Relaxed point defects in Cu2CdSiSe2S2 (C2)

Each is one defect in a periodic cell, named by the atoms that it adds and removes. Nearby atoms may have rearranged, and its site needn't be the most stable one. Unless it was free, the lattice is the bulk crystal's, which may come from another functional.

One interstitial Cd atom (Cd7Cu12S12Se12Si6, charge +1, atomic moments summing to 0.6 μB), loosely relaxed in r2SCAN:
49
Lattice="3.3965 -8.3824 4.9683 3.3965 8.3824 4.9683 -5.0858 0 9.979" pbc="T T T"
S 0.611 1.041 2.256
Si -1.21 0.007 2.602
Cu 1.232 -2.885 3.65
Cu 1.224 2.723 3.808
Se -0.543 -1.338 4.328
Se 1.491 1.496 5.816
Se 1.242 -3.919 5.889
Cd 3.824 -4.973 6.343
Cu -0.276 -0.1 6.388
S 3.873 -1.588 7.02
S -2.045 1.199 6.989
S 3.935 4.035 6.96
Si -3.771 0.017 7.456
Si 2.208 2.862 7.501
Si 2.063 -2.619 7.579
S 0.446 3.988 7.948
S 0.366 -1.452 8.092
Cu -1.323 2.666 8.539
Cu -1.399 -2.825 8.59
Cu 4.525 -0.107 8.604
Se 2.851 -3.987 9.279
Se -3.059 -1.21 9.255
Se 2.967 1.623 9.266
Cd 0.908 -5.628 9.989
Cd 0.901 0.17 9.984
Cd 0.901 5.434 10.001
Se -1.036 -3.99 10.701
Se 4.874 -1.219 10.736
Se -1.153 1.626 10.73
Cu 3.202 -2.833 11.407
Cu -2.72 -0.102 11.383
Cu 3.12 2.654 11.455
S 1.45 -1.437 11.885
S 1.368 3.99 12.048
Si -0.243 -2.611 12.387
Si -0.389 2.862 12.498
S -2.059 -1.59 12.959
S 3.854 1.192 13.001
S -2.11 4.041 13.035
Cu 2.076 -0.097 13.604
Cd -2.004 -4.945 13.692
Se 0.552 -3.915 14.078
Se 0.325 1.504 14.191
Cd -1.637 -0.063 14.978
Cd -1.632 5.635 14.988
Se 2.343 -1.329 15.67
Cu 0.622 2.714 16.214
Cu 0.573 -2.899 16.333
S 1.209 1.064 17.777

One interstitial Si atom (Cd6Cu12S12Se12Si7, charge +4), loosely relaxed in r2SCAN:
49
Lattice="3.3965 -8.3824 4.9683 3.3965 8.3824 4.9683 -5.0858 0 9.979" pbc="T T T"
S 0.533 1.28 1.935
Cu 1.129 2.746 3.544
Cu 1.21 -2.781 3.552
Se -0.408 -1.088 4.183
Se 1.396 -4.007 5.633
Se 1.399 1.616 5.659
Cu -0.337 0.033 6.328
S 3.807 -1.519 6.961
S -2.081 1.296 7.029
S 3.934 4.088 6.976
Si 2.237 2.901 7.288
Si 2.164 -8.215 7.41
Si 2.111 -2.754 7.417
S 0.339 -1.578 7.779
S 0.53 4.081 8.137
Cu 4.779 -0.317 8.561
Cu -1.412 2.805 8.6
Cu -1.314 -2.779 8.692
Se 2.82 -4.034 9.195
Se -3.087 -1.241 9.183
Se 2.646 1.526 9.206
Cd 0.855 6.21 9.945
Cd 0.85 -5.612 9.952
Cd 0.874 -0.567 9.952
Si 0.863 2.844 9.958
Se -1.113 -4.031 10.716
Se 4.808 -1.248 10.728
Se -0.92 1.53 10.695
Cu 3.015 -2.768 11.204
Cu -3.056 -0.301 11.345
Cu 3.111 2.802 11.295
S 1.188 4.089 11.783
S 1.375 -1.57 12.137
Si -0.449 -8.22 12.495
Si -0.398 -2.75 12.489
Si -0.518 2.9 12.618
S -2.095 -1.515 12.944
S 3.791 1.298 12.872
S -2.221 4.078 12.941
Cu 2.049 0.04 13.594
Se 0.317 -4.002 14.275
Se 0.319 1.625 14.256
Cd -1.686 -5.558 14.94
Cd -1.683 0.013 14.942
Cd -1.682 5.611 14.941
Se 2.122 -1.099 15.729
Cu 0.498 -2.794 16.364
Cu 0.575 2.745 16.375
S 1.179 1.272 17.973

One interstitial Si atom (Cd6Cu12S12Se12Si7, charge +3, atomic moments summing to 0.7 μB), relaxed in r2SCAN:
49
Lattice="3.3965 -8.3824 4.9683 3.3965 8.3824 4.9683 -5.0858 0 9.979" pbc="T T T"
S 0.505 1.28 1.952
Cu 1.106 2.767 3.545
Cu 1.177 -2.787 3.585
Se -0.476 -1.11 4.195
Se 1.404 1.594 5.636
Se 1.376 -4.021 5.657
Cu -0.321 0.011 6.341
S 3.816 -1.556 6.947
S -2.053 1.307 7.049
S 3.939 4.097 6.96
Si 2.22 2.916 7.265
Si 2.135 -8.22 7.415
Si 2.094 -2.746 7.426
S 0.331 -1.574 7.831
S 0.489 4.129 7.915
Cu 4.659 -0.193 8.522
Cu -1.39 -2.802 8.659
Cu -1.304 2.772 8.684
Se 2.763 1.478 9.096
Se 2.805 -4.016 9.196
Se -3.094 -1.196 9.224
Cd 0.858 5.984 9.946
Cd 0.855 -5.626 9.953
Cd 0.869 -0.413 9.952
Si 0.855 2.844 9.954
Se -1.093 -4.017 10.712
Se 4.809 -1.2 10.683
Se -1.043 1.468 10.816
Cu 3.091 -2.798 11.243
Cu 3.017 2.769 11.228
Cu -2.945 -0.195 11.386
S 1.226 4.128 11.989
S 1.38 -1.568 12.083
Si -0.418 -8.22 12.49
Si -0.38 -2.745 12.478
Si -0.503 2.913 12.64
S 3.766 1.303 12.862
S -2.225 4.089 12.95
S -2.1 -1.555 12.964
Cu 2.029 0.016 13.578
Se 0.338 -4.02 14.249
Se 0.311 1.6 14.277
Cd -1.686 -5.55 14.943
Cd -1.684 -0.011 14.945
Cd -1.686 5.63 14.94
Se 2.194 -1.119 15.717
Cu 0.532 -2.798 16.324
Cu 0.603 2.767 16.369
S 1.211 1.279 17.956

S in place of one Cu atom (Cd6Cu11S13Se12Si6, charge +1), loosely relaxed in r2SCAN:
48
Lattice="3.3965 -8.3824 4.9683 3.3965 8.3824 4.9683 -5.0858 0 9.979" pbc="T T T"
S 0.268 1.597 2.055
Cu 1.12 -2.877 3.627
Cu 1.102 2.964 3.692
Se -0.507 -1.142 4.193
Cd 3.388 0.024 4.961
Se 1.411 -4.032 5.735
Se 1.436 1.636 5.689
Cu -0.239 -0.012 6.309
S -2.046 1.252 6.904
S 3.882 -1.544 6.961
S 3.89 4.053 6.969
Si 2.086 -8.226 7.421
Si 2.133 -2.675 7.461
Si 2.158 2.878 7.459
S 0.356 -1.539 7.886
S 0.423 4.034 7.996
Cu -1.455 -2.836 8.496
Cu -1.331 2.651 8.542
Cu 4.516 -0.042 8.556
Se -3.017 -1.134 9.155
Se 2.792 1.543 9.217
Se 2.785 -3.894 9.288
Cd 0.87 -5.607 9.869
Cd 0.731 -0.009 9.913
Cd 0.934 5.616 9.955
Se -1.095 -4.031 10.631
Se 4.913 -1.204 10.652
Se -1.296 1.531 10.746
Cu 3.092 2.74 11.31
Cu 3.217 -2.788 11.425
S 1.365 -1.538 11.895
S 1.285 3.999 11.924
S -3.214 0.038 12.27
Si -0.384 -8.328 12.368
Si -0.271 -2.823 12.403
Si -0.479 2.888 12.452
S 3.707 1.226 12.895
S -2.153 4.116 12.965
S -1.961 -1.836 13.176
Cu 1.904 -0.047 13.51
Se 0.437 -4.076 14.19
Se 0.263 1.593 14.191
Cd -1.699 -5.517 14.719
Cd -1.517 5.654 14.937
Se 2.296 -1.228 15.576
Cu 0.6 -2.821 16.303
Cu 0.593 2.76 16.312
S 1.236 1.201 17.828

S in place of one Si atom (Cd6Cu12S13Se12Si5, charge +2), loosely relaxed in r2SCAN:
48
Lattice="3.3965 -8.3824 4.9683 3.3965 8.3824 4.9683 -5.0858 0 9.979" pbc="T T T"
S 0.657 1.278 2.034
Cu 1.156 -2.89 3.648
Cu 1.183 2.772 3.589
Se -0.404 -1.21 4.302
Cd 3.342 5.621 4.985
Se 1.414 -4.032 5.736
Se 1.436 1.594 5.721
Cu -0.282 -0.075 6.359
S 3.885 -1.54 6.961
S -2.062 1.246 7.003
S 3.872 4.069 6.965
S 2.159 -8.149 7.464
Si 2.129 -2.671 7.459
Si 2.131 2.908 7.462
S 0.372 -1.542 7.966
S 0.38 4.059 7.958
Cu -1.437 2.786 8.547
Cu -1.43 -2.815 8.587
Cu 4.531 -0.071 8.572
Se 2.833 -4.03 9.191
Se 2.827 1.607 9.213
Se -3.133 -1.209 9.255
Cd 0.9 5.627 9.924
Cd 0.824 -5.622 9.969
Cd 0.873 -0.006 9.963
Se 4.66 -1.221 10.618
Se -1.113 -3.996 10.687
Se -1.107 1.615 10.667
Cu 3.106 -2.896 11.279
Cu -2.721 -0.01 11.349
Cu 3.059 2.761 11.362
S 1.332 -1.551 11.963
S 1.313 4.087 11.957
Si -0.413 -2.717 12.45
Si -0.414 2.903 12.445
Si -0.417 -8.298 12.453
S -2.156 -1.553 12.947
S 3.597 1.277 12.905
S -2.148 4.075 12.939
Cu 1.883 0.002 13.559
Se 0.284 -3.995 14.217
Se 0.279 1.628 14.237
Cd -1.666 -5.613 14.93
Cd -1.693 -0.006 14.94
Se 2.296 -1.209 15.652
Cu 0.595 -2.818 16.318
Cu 0.602 2.789 16.363
S 1.228 1.246 17.905

S in place of one Si atom (Cd6Cu12S13Se12Si5, charge +1, atomic moments summing to 0.8 μB), loosely relaxed in r2SCAN:
48
Lattice="3.3965 -8.3824 4.9683 3.3965 8.3824 4.9683 -5.0858 0 9.979" pbc="T T T"
S 0.717 1.29 2.017
Cu 1.198 2.781 3.592
Cu 1.161 -2.893 3.65
Se -0.405 -1.22 4.316
Cd 3.353 -0.002 4.954
Cd 3.342 5.635 4.988
Se 1.427 -4.049 5.737
Se 1.408 1.604 5.728
Cu -0.286 -0.087 6.382
S 3.866 -1.543 6.943
S -2.068 1.251 6.998
S 3.871 4.071 6.965
S 2.173 -8.098 7.462
Si 2.129 -2.693 7.462
Si 2.131 2.913 7.462
S 0.389 -1.545 7.985
S 0.384 4.064 7.961
Cu -1.42 -2.817 8.589
Cu 4.533 -0.084 8.554
Cu -1.422 2.777 8.552
Se 2.821 -4.046 9.193
Se 2.85 1.617 9.205
Se -3.121 -1.204 9.251
Cd 0.81 -5.637 9.939
Cd 0.905 5.649 9.92
Cd 0.912 -0.002 9.971
Se 4.67 -1.235 10.604
Se -1.118 -4.003 10.687
Se -1.068 1.617 10.67
Cu 3.101 -2.897 11.278
Cu -2.678 -0.031 11.344
Cu 3.043 2.777 11.352
S 1.324 -1.566 11.963
S 1.302 4.107 11.953
Si -0.414 2.919 12.446
Si -0.416 -8.291 12.453
Si -0.413 -2.729 12.45
S -2.149 -1.568 12.946
S 3.526 1.295 12.918
S -2.141 4.091 12.941
Cu 1.84 -0.02 13.564
Se 0.289 -4.003 14.218
Se 0.237 1.63 14.236
Cd -1.655 -5.626 14.952
Se 2.284 -1.203 15.656
Cu 0.584 -2.819 16.316
Cu 0.589 2.779 16.358
S 1.232 1.248 17.908

Se in place of one Cu atom (Cd6Cu11S12Se13Si6, charge +1), loosely relaxed in r2SCAN:
48
Lattice="3.3965 -8.3824 4.9683 3.3965 8.3824 4.9683 -5.0858 0 9.979" pbc="T T T"
S 0.213 1.619 2.002
Cu 1.159 -2.826 3.601
Cu 1.072 2.911 3.681
Se -0.489 -1.128 4.159
Cd 3.482 0.128 5.159
Se 1.374 -4.024 5.705
Se 1.412 1.626 5.709
Cu -0.26 -0.04 6.313
S -2.073 1.231 6.886
S 3.886 -1.584 7.001
S 3.882 4.055 6.98
Si 2.081 -8.22 7.406
Si 2.115 -2.709 7.446
Si 2.133 2.897 7.463
S 0.343 -1.569 7.87
S 0.39 4.04 8
Cu -1.476 -2.853 8.451
Cu -1.375 2.677 8.469
Cu 4.507 -0.045 8.558
Se -3.052 -1.17 9.116
Se 2.775 1.54 9.203
Se 2.764 -3.913 9.281
Cd 0.832 -5.599 9.873
Cd 0.804 -0.098 9.879
Cd 0.935 5.655 9.928
Se -1.118 -3.984 10.646
Se 4.861 -1.208 10.658
Se -1.241 1.512 10.771
Cu 3.084 2.723 11.287
Cu 3.171 -2.799 11.413
S 1.345 -1.53 11.932
S 1.279 3.998 11.881
Se -2.791 0.156 12.198
Si -0.269 -2.835 12.419
Si -0.458 2.924 12.51
S 3.706 1.241 12.883
S -2.182 4.09 12.977
S -1.907 -1.811 13.329
Cu 1.949 -0.048 13.521
Se 0.408 -4.109 14.205
Se 0.328 1.619 14.205
Cd -1.766 -5.525 14.69
Cd -1.566 5.652 14.947
Se 2.266 -1.253 15.571
Cu 0.585 -2.855 16.305
Cu 0.601 2.786 16.335
Si 2.987 0.04 17.316
S 1.219 1.186 17.813

Se in place of one Cd atom (Cd5Cu12S12Se13Si6, charge +1, atomic moments summing to 0.8 μB), relaxed in r2SCAN:
48
Lattice="3.3965 -8.3824 4.9683 3.3965 8.3824 4.9683 -5.0858 0 9.979" pbc="T T T"
S 0.453 1.139 2.133
Cu 1.132 2.798 3.545
Cu 1.128 -2.849 3.558
Se -0.595 -1.293 4.29
Cd 3.396 -0.02 4.969
Se 3.576 -5.195 5.484
Se 1.526 -3.998 5.71
Se 1.415 1.586 5.673
Cu -0.284 -0.025 6.344
S 3.91 -1.511 7.009
S -2.064 1.259 6.991
S 3.861 4.038 6.95
Si 2.115 2.873 7.436
Si 2.168 -2.636 7.532
S 0.373 -1.547 7.914
S 0.361 4.038 7.921
Cu -1.424 -2.821 8.554
Cu 4.648 0.013 8.569
Cu -1.462 2.803 8.566
Se 2.813 -4.006 9.23
Se -3.114 -1.202 9.206
Se 2.845 1.584 9.189
Cd 0.831 0.041 9.908
Cd 0.826 -5.616 9.962
Cd 0.822 5.492 9.966
Se -1.15 -3.995 10.653
Se 4.799 -1.231 10.669
Se -1.157 1.595 10.678
Cu 3.081 -2.823 11.331
Cu -2.876 -0.03 11.317
Cu 3.159 2.737 11.294
S 1.302 -1.499 11.917
S 1.369 4.008 11.961
Si -0.43 -8.282 12.414
Si -0.452 -2.651 12.357
Si -0.403 2.863 12.438
Si 5.487 0.006 12.464
S -2.187 -1.52 12.913
S 3.778 1.229 12.915
S -2.123 4.052 12.932
Cu 1.976 -0.042 13.547
Se 0.298 -3.899 14.143
Se 0.288 1.573 14.208
Cd -1.679 5.592 14.935
Se 2.305 -1.225 15.627
Cu 0.602 -2.814 16.319
Cu 0.56 2.727 16.341
S 1.275 1.255 17.859

Se in place of one Si atom (Cd6Cu12S12Se13Si5, charge +1, atomic moments summing to 0.8 μB), relaxed in r2SCAN:
48
Lattice="3.3965 -8.3824 4.9683 3.3965 8.3824 4.9683 -5.0858 0 9.979" pbc="T T T"
S 0.834 1.325 1.978
Cu 1.202 2.797 3.584
Cu 1.193 -2.904 3.655
Se -0.403 -1.272 4.357
Cd 3.321 -0.014 4.956
Cd 3.376 5.622 4.986
Se 1.446 -4.068 5.738
Se 1.396 1.614 5.723
Cu -0.28 -0.077 6.394
S 3.859 -1.548 6.943
S -2.066 1.253 6.994
S 3.87 4.075 6.975
Se 2.136 -8.127 7.462
Si 2.128 -2.705 7.461
Si 2.128 2.914 7.461
S 0.394 -1.55 7.984
S 0.384 4.072 7.951
Cu 4.53 -0.072 8.534
Cu -1.423 2.785 8.536
Cu -1.416 -2.812 8.589
Se 2.807 -4.064 9.19
Se -3.112 -1.202 9.239
Se 2.859 1.618 9.202
Cd 0.788 -5.633 9.949
Cd 0.875 5.625 9.934
Cd 0.937 -0.014 9.968
Se 4.66 -1.275 10.568
Se -1.022 1.635 10.649
Se -1.128 -3.997 10.692
Cu 3.064 -2.906 11.273
Cu -2.61 -0.03 11.309
Cu 3.043 2.791 11.341
S 1.321 -1.555 11.978
S 1.304 4.109 11.966
Si -0.415 -8.284 12.453
Si -0.412 -2.726 12.451
Si -0.414 2.922 12.45
S -2.148 -1.561 12.931
S 3.422 1.325 12.948
S -2.136 4.105 12.936
Cu 1.779 -0.023 13.603
Se 0.301 -3.993 14.212
Se 0.191 1.64 14.257
Cd -1.619 -5.627 14.954
Se 2.279 -1.204 15.67
Cu 0.58 -2.814 16.317
Cu 0.589 2.784 16.373
S 1.235 1.252 17.915

Cu in place of one S atom (Cd6Cu13S11Se12Si6, charge +1), relaxed in r2SCAN:
48
Lattice="3.3965 -8.3824 4.9683 3.3965 8.3824 4.9683 -5.0858 0 9.979" pbc="T T T"
Cu 0.765 1.22 2.349
Cu 1.11 -2.859 3.627
Cu 1.328 3.081 3.932
Se -0.544 -1.19 4.208
Cd 3.405 -0.051 4.996
Cd 3.352 5.554 5.025
Cd 3.476 -5.796 5.195
Se 1.493 -4.068 5.699
Se 1.402 1.541 5.728
Cu -0.349 -0.082 6.34
S 3.864 -1.554 7.005
S -2.072 1.248 7.042
S 3.867 4.019 7.004
Si 2.145 -8.233 7.414
Si 2.116 -2.722 7.447
Si 2.116 2.878 7.491
S 0.363 -1.563 7.921
S 0.382 4.063 7.967
Cu -1.415 -2.838 8.593
Cu 4.523 -0.041 8.578
Cu -1.433 2.831 8.553
Se 2.76 -4.019 9.244
Se 2.796 1.556 9.231
Se -3.149 -1.253 9.255
Cd 0.795 -5.672 9.974
Cd 0.832 -0.068 9.96
Cd 0.882 5.584 9.982
Se -1.143 -4.025 10.701
Se 4.797 -1.212 10.681
Se -1.134 1.639 10.675
Cu 3.103 -2.845 11.349
Cu -2.499 -0.152 11.26
Cu 3.135 2.758 11.33
S 1.31 -1.565 12
S 1.342 4.035 11.975
Si -0.431 -8.28 12.483
Si -0.431 -2.751 12.467
Si -0.399 2.889 12.479
S 3.751 1.242 12.903
S -2.131 4.121 12.873
S -2.18 -1.565 12.96
Cu 1.961 -0.03 13.543
Se 0.222 -4.034 14.246
Se 0.264 1.58 14.232
Se 2.306 -1.181 15.663
Cu 0.587 -2.757 16.262
Cu 0.573 2.73 16.368
S 1.236 1.26 17.975

Cu in place of one S atom (Cd6Cu13S11Se12Si6, charge -1), loosely relaxed in r2SCAN:
48
Lattice="3.3965 -8.3824 4.9683 3.3965 8.3824 4.9683 -5.0858 0 9.979" pbc="T T T"
Cu 0.188 0.561 2.766
Cu 1.629 2.402 3.252
Cu 1.187 -2.86 3.683
Se -0.385 -1.143 4.243
Cd 3.225 -0.018 4.867
Cd 3.374 5.765 5.045
Cd 3.78 -6.085 5.738
Se 1.641 -4.138 5.674
Se 1.365 1.675 5.687
Cu -0.235 -0.12 6.4
S 3.843 -1.529 6.88
S -2.021 1.243 7.018
S 3.871 4.123 6.967
Si 2.158 -2.769 7.425
Si 2.125 2.969 7.43
S 0.441 -1.59 8
S 0.395 4.113 7.996
Cu 4.589 -0.061 8.453
Cu -1.426 2.83 8.568
Cu -1.443 -2.762 8.669
Se 2.926 -4.161 9.091
Se 2.865 1.61 9.128
Se -3.076 -1.051 9.402
Cd 0.905 -5.638 9.937
Cd 0.996 5.748 9.916
Cd 1 -0.072 9.988
Se 4.526 -1.276 10.565
Se -1.099 -4.073 10.698
Se -0.896 1.653 10.685
Cu 2.97 -3.049 11.24
Cu 3.242 2.7 11.305
Cu -2.77 0.457 11.593
Si 4.964 0.692 11.704
S 1.294 -1.643 12.01
S 1.443 4.134 11.965
Si -0.407 -8.235 12.528
Si -0.451 -2.795 12.489
Si -0.294 2.974 12.471
S -2.166 -1.551 12.835
S 3.379 1.209 13.028
S -2.025 4.153 12.967
Cu 1.684 -0.152 13.677
Se 0.182 -4.092 14.268
Se 0.175 1.638 14.293
Se 2.318 -1.218 15.757
Cu 0.57 -2.832 16.307
Cu 0.584 2.755 16.459
S 1.31 1.319 18.086

Cu in place of one S atom (Cd6Cu13S11Se12Si6, charge -3), loosely relaxed in r2SCAN:
48
Lattice="3.3965 -8.3824 4.9683 3.3965 8.3824 4.9683 -5.0858 0 9.979" pbc="T T T"
Cu 0.607 1.095 2.12
Cu 1.323 3.252 2.658
Cu 1.106 -2.788 3.587
Cd 2.475 0.995 3.809
Se -0.669 -1.302 4.327
Cd 3.421 5.614 5.183
Cd 3.463 -5.607 5.368
Se 1.353 -3.924 5.731
Se 1.234 1.622 6.018
Cu -0.295 -0.206 6.467
S 3.743 -1.451 6.89
S -2.083 1.178 7.063
S 3.885 3.97 7.06
Si 2.154 -8.364 7.399
Si 2.159 -2.706 7.482
Si 2.105 2.872 7.629
S 0.404 -1.593 8.112
S 0.406 4.096 8.135
Cu 4.543 -0.13 8.545
Cu -1.402 2.747 8.561
Cu -1.43 -2.808 8.75
Se 2.932 -4.144 9.142
Se 2.953 1.6 9.339
Se -3.109 -1.148 9.398
Cd 0.988 -5.775 9.887
Cd 1.023 -0.033 10.02
Cd 0.816 5.595 10.174
Se -1.013 -4.198 10.686
Se 4.694 -1.36 10.662
Se -0.884 1.661 10.687
Cu 3.085 -3.017 11.342
Cu -2.382 -0.073 11.424
Cu 3.262 2.713 11.476
S 1.346 -1.647 11.966
S 1.501 4.036 12.094
Si -0.374 -2.852 12.449
Si -0.248 2.92 12.525
Si -0.474 -8.281 12.551
S -2.063 -1.727 12.942
S 3.682 1.072 12.964
S -1.837 4.295 12.952
Cu 1.832 -0.105 13.597
Se 0.332 -4.059 14.207
Se 0.088 1.497 14.275
Se 2.199 -1.201 15.768
Cu 0.37 -2.839 16.342
Cu 0.598 2.663 16.37
S 1.236 1.269 18.055

Cu in place of one S atom (Cd6Cu13S11Se12Si6, charge -2, atomic moments summing to 0.6 μB), relaxed in r2SCAN:
48
Lattice="3.3965 -8.3824 4.9683 3.3965 8.3824 4.9683 -5.0858 0 9.979" pbc="T T T"
Cu 0.577 1.03 2.278
Cu 1.339 3.201 2.781
Cu 1.114 -2.835 3.607
Cd 2.595 1.003 3.865
Se -0.627 -1.275 4.285
Cd 3.414 5.638 5.183
Cd 3.554 -5.739 5.37
Se 1.468 -4.016 5.704
Se 1.218 1.605 5.986
Cu -0.319 -0.227 6.459
S 3.76 -1.459 6.879
S 3.874 3.97 7.038
S -2.072 1.186 7.071
Si 2.184 -2.725 7.454
Si 2.095 2.871 7.598
S 0.416 -1.629 8.073
S 0.399 4.105 8.096
Cu 4.52 -0.111 8.528
Cu -1.423 2.786 8.554
Cu -1.425 -2.808 8.763
Se 2.925 -4.172 9.118
Se 2.928 1.606 9.32
Se -3.101 -1.143 9.404
Cd 0.952 -5.765 9.915
Cd 1.032 -0.072 9.991
Cd 0.841 5.609 10.13
Se 4.661 -1.347 10.644
Se -1.042 -4.179 10.718
Se -0.84 1.682 10.668
Cu 3.055 -3.028 11.299
Cu -2.402 0.025 11.405
Cu 3.247 2.743 11.443
S 1.321 -1.663 11.975
S 1.513 4.08 12.075
Si 5.427 0.04 12.36
Si -0.419 -2.826 12.474
Si -0.219 2.945 12.502
Si -0.456 -8.281 12.557
S -2.113 -1.664 12.931
S 3.61 1.103 12.967
S -1.835 4.292 12.953
Cu 1.804 -0.133 13.601
Se 0.295 -4.045 14.249
Se 0.131 1.531 14.266
Se 2.228 -1.196 15.771
Cu 0.411 -2.826 16.371
Cu 0.589 2.658 16.398
S 1.246 1.263 18.079

Cu in place of one Se atom (Cd6Cu13S12Se11Si6, charge +1), relaxed in r2SCAN:
48
Lattice="3.3965 -8.3824 4.9683 3.3965 8.3824 4.9683 -5.0858 0 9.979" pbc="T T T"
S 0.443 1.276 1.971
Cu 1.168 -2.789 3.584
Cu 1.218 2.632 3.601
Se -0.568 -1.206 4.241
Se 1.443 -3.972 5.716
Se 1.392 1.6 5.711
Cu -0.289 -0.067 6.386
S 3.862 -1.546 7
S -2.04 1.282 6.97
S 3.918 4.091 6.959
Si 2.171 2.936 7.437
Si 2.109 -8.284 7.466
Si 2.15 -2.763 7.546
S 0.377 4.047 7.915
S 0.398 -1.555 7.954
Cu 4.522 0.019 8.479
Cu -1.407 -2.804 8.593
Cu -1.425 2.763 8.582
Se -3.093 -1.163 9.214
Se 2.836 1.637 9.197
Cu 3.119 -3.862 9.315
Cd 1.127 -5.477 9.902
Cd 0.841 0.039 9.893
Cd 0.844 5.581 9.967
Se 4.823 -1.174 10.61
Se -0.986 -4.019 10.654
Se -1.13 1.609 10.689
Cu -2.841 0.006 11.335
Cu 3.132 2.81 11.34
Cu 3.196 -2.666 11.551
S 1.334 -1.458 11.938
S 1.309 4.07 11.978
Si -0.406 -8.251 12.417
Si -0.383 -2.683 12.423
Si -0.432 2.895 12.452
S -2.137 -1.524 12.885
S 3.813 1.324 12.933
S -2.213 4.067 12.937
Cu 2.029 0.03 13.537
Se 0.313 -3.96 14.193
Se 0.273 1.601 14.209
Cd -1.692 -5.549 14.897
Cd -1.688 -0.035 14.934
Cd -1.64 5.607 14.924
Se 2.275 -1.184 15.644
Cu 0.564 -2.79 16.312
Cu 0.645 2.819 16.285
S 1.245 1.291 17.875

Cu in place of one Se atom (Cd6Cu13S12Se11Si6, charge -1), relaxed in r2SCAN:
48
Lattice="3.3965 -8.3824 4.9683 3.3965 8.3824 4.9683 -5.0858 0 9.979" pbc="T T T"
S 0.395 1.242 1.91
Cu 1.105 -2.807 3.509
Cu 1.264 2.589 3.49
Se -0.551 -1.164 4.197
Cd 3.303 -5.559 4.901
Cd 3.286 0.107 4.896
Cd 3.285 5.574 4.953
Se 1.357 -3.977 5.591
Se 1.305 1.674 5.699
Cu -0.274 -0.101 6.386
S 3.888 -1.415 6.797
S 3.849 4.037 6.932
S -2.061 1.162 7.087
Si 2.32 -2.813 7.39
Si 2.11 2.909 7.493
S 0.476 -1.619 7.889
S 0.432 4.071 8.12
Cu 4.507 -0.096 8.533
Cu -1.343 -2.814 8.6
Cu -1.424 2.773 8.591
Cu 3.042 -3.915 9.161
Se 2.823 1.558 9.202
Se -3.16 -1.286 9.255
Cd 0.855 -0.108 9.885
Cd 0.966 5.622 10.078
Cd 1.387 -5.081 10.57
Se -1.118 -4.015 10.717
Se 4.66 -1.286 10.677
Se -1.089 1.565 10.688
Cu -2.855 0.01 11.297
Cu 3.141 2.724 11.341
Cu 2.915 -3.043 11.404
S 1.29 -1.51 12.01
S 1.34 4.026 12.02
Si -0.477 -2.671 12.446
Si 5.405 0.112 12.413
Si -0.417 2.881 12.445
Si -0.426 -8.329 12.471
S -2.207 -1.492 12.901
S -2.206 4.055 12.876
S 3.832 1.376 13.026
Cu 2.049 0.045 13.521
Se 0.249 -3.994 14.196
Se 0.265 1.595 14.207
Se 2.317 -1.201 15.635
Cu 0.562 -2.767 16.27
Cu 0.575 2.745 16.326
S 1.219 1.21 17.898

Cu in place of one Se atom (Cd6Cu13S12Se11Si6, charge -3), relaxed in r2SCAN:
48
Lattice="3.3965 -8.3824 4.9683 3.3965 8.3824 4.9683 -5.0858 0 9.979" pbc="T T T"
S 0.582 1.468 2.065
Cu 1.127 -2.719 3.38
Cu 1.484 2.775 3.68
Se -0.47 -1.054 4.199
Cd 3.373 -5.573 4.933
Cd 1.89 4.996 5.123
Se 1.436 -3.896 5.473
Se 1.441 1.566 5.797
Cu -0.302 -0.064 6.416
S 3.927 -1.452 6.869
S 3.773 4.118 6.86
S -2.073 1.223 7.041
Si 2.274 -2.864 7.422
Si 2.166 -8.028 7.499
Si -3.77 0.061 7.545
Si 2.177 2.882 7.559
S 0.449 -1.598 7.874
S 0.474 4.031 8.18
Cu 4.654 -0.052 8.497
Cu -1.469 -2.651 8.586
Cu -1.415 2.771 8.591
Cu 3.035 -3.964 9.135
Se -3.38 -1.308 9.287
Se 2.921 1.56 9.251
Cd 0.994 -0.176 9.88
Cd 1.041 5.708 10.043
Cd 1.158 -5.185 10.196
Se -0.95 1.49 10.62
Se -1.211 -3.906 10.698
Se 4.814 -0.882 10.77
Cu -2.856 0.048 11.218
Cu 3.295 2.798 11.33
Cu 2.709 -3.462 11.425
S 1.418 -1.593 11.992
S 1.496 4.074 11.961
Si -0.267 2.901 12.319
Si -0.431 -2.65 12.421
S -1.939 4.076 12.753
S -2.124 -1.405 12.88
S 3.891 1.519 13.11
Cu 2.128 0.067 13.488
Se 0.368 1.632 14.14
Se 0.276 -3.97 14.183
Cd -1.622 0.082 14.921
Se 2.371 -1.156 15.617
Cu 0.629 -2.74 16.273
Cu 0.516 2.824 16.286
S 1.285 1.313 17.84

Cu in place of one Se atom (Cd6Cu13S12Se11Si6, charge -2, atomic moments summing to 0.6 μB), relaxed in r2SCAN:
48
Lattice="3.3965 -8.3824 4.9683 3.3965 8.3824 4.9683 -5.0858 0 9.979" pbc="T T T"
S 0.544 1.434 2.051
Cu 1.15 -2.74 3.379
Cu 1.44 2.726 3.689
Se -0.484 -1.096 4.186
Cd 3.367 -5.557 4.941
Cd 2.003 4.958 5.188
Se 1.4 -3.908 5.478
Se 1.465 1.552 5.803
Cu -0.312 -0.038 6.365
S 3.895 -1.471 6.888
S 3.812 4.081 6.875
S -2.059 1.252 7.048
Si 2.183 -2.82 7.393
Si 2.144 -8.078 7.495
Si -3.775 0.083 7.544
Si 2.197 2.857 7.578
S 0.397 -1.568 7.857
S 0.496 4.027 8.179
Cu 4.631 -0.018 8.462
Cu -1.497 -2.659 8.591
Cu -1.398 2.803 8.593
Cu 3.097 -3.863 9.092
Se -3.387 -1.303 9.278
Se 2.902 1.536 9.275
Cd 0.938 -0.157 9.885
Cd 1.01 5.706 10.074
Cd 1.29 -5.206 10.208
Se -0.99 1.519 10.642
Se -1.086 -3.946 10.659
Se 4.784 -0.918 10.739
Cu -2.863 0.052 11.207
Cu 3.25 2.797 11.349
Cu 2.89 -3.32 11.398
S 1.428 -1.583 11.979
S 1.436 4.064 11.987
Si -0.405 -2.664 12.412
Si -0.323 2.894 12.368
S -2.116 -1.437 12.842
S -2.024 4.083 12.791
S 3.906 1.519 13.113
Cu 2.13 0.073 13.489
Se 0.28 -3.964 14.188
Se 0.343 1.614 14.159
Cd -1.626 0.023 14.901
Se 2.348 -1.14 15.625
Cu 0.611 -2.732 16.27
Cu 0.588 2.842 16.264
S 1.282 1.326 17.848
